Relaxed point defects in Mg2CdSe3 (Cmc21)

Each is one defect in a periodic cell, named by the atoms that it adds and removes. Nearby atoms may have rearranged, and its site needn't be the most stable one. Unless it was free, the lattice is the bulk crystal's, which may come from another functional.

One Se vacancy (Cd12Mg24Se35), relaxed in r2SCAN+rVV10:
71
Lattice="12.7131 0 0 -6.3565 -11.0157 0 -12.7131 0 -13.7734" pbc="T T T"
Mg -8.48 -4.875 -13.759
Mg -4.233 -4.875 -13.759
Cd -6.357 -8.445 -13.041
Se -14.863 -8.496 -11.23
Se -10.563 -8.496 -11.23
Se -8.441 -4.947 -11.195
Se -4.272 -4.947 -11.195
Se -10.543 -1.183 -11.206
Se -2.17 -1.183 -11.206
Se -12.713 -4.932 -11.143
Se -6.357 -1.276 -11.144
Cd -6.357 -6.722 -10.688
Mg -8.576 -9.795 -10.371
Mg -4.138 -9.795 -10.371
Cd -12.713 -9.78 -10.316
Mg -10.562 -6.08 -10.343
Mg -2.151 -6.08 -10.343
Mg -8.462 -2.514 -10.35
Mg -4.251 -2.514 -10.35
Cd 0 -2.428 -10.307
Se -6.357 -6.145 -7.948
Se -8.49 -9.807 -7.823
Se -4.223 -9.807 -7.823
Se -10.547 -6.16 -7.771
Se -2.166 -6.16 -7.771
Se -8.537 -2.494 -7.775
Se -4.176 -2.494 -7.775
Se 0 -9.738 -7.663
Se 0 -2.381 -7.657
Mg -8.429 -4.944 -6.973
Mg -4.284 -4.944 -6.973
Mg -10.557 -8.568 -6.888
Mg -2.156 -8.568 -6.888
Cd 0 -4.917 -6.883
Cd -6.357 -1.266 -6.9
Mg -2.14 -1.2 -6.88
Mg 2.14 -1.2 -6.88
Cd -6.357 -8.526 -6.846
Se -4.223 -4.873 -4.38
Se 4.223 -4.873 -4.38
Se -2.209 -8.547 -4.306
Se 2.209 -8.547 -4.306
Se -2.177 -1.136 -4.299
Se 2.177 -1.136 -4.299
Se -6.357 -8.614 -4.221
Se 0 -4.941 -4.234
Se 6.357 -1.277 -4.244
Cd 0 -9.758 -3.469
Mg -2.158 -6.112 -3.476
Mg 2.158 -6.112 -3.476
Mg -4.219 -2.465 -3.469
Mg 4.219 -2.465 -3.469
Cd 0 -2.405 -3.46
Cd -6.357 -6.106 -3.362
Mg -8.454 -9.763 -3.308
Mg -4.259 -9.763 -3.308
Se -2.181 -6.13 -0.903
Se 2.181 -6.13 -0.903
Se 4.167 -2.462 -0.89
Se 8.546 -2.462 -0.89
Se 0 -9.719 -0.808
Se 0 -2.366 -0.801
Se -4.33 -9.715 -0.714
Se 4.33 -9.715 -0.714
Se 6.357 -6.103 -0.723
Mg -2.154 -8.548 -0.04
Mg 2.154 -8.548 -0.04
Cd 0 -4.901 -0.038
Mg 2.126 -1.164 -0.018
Cd 6.357 -1.238 -0.036
Mg 10.587 -1.164 -0.018
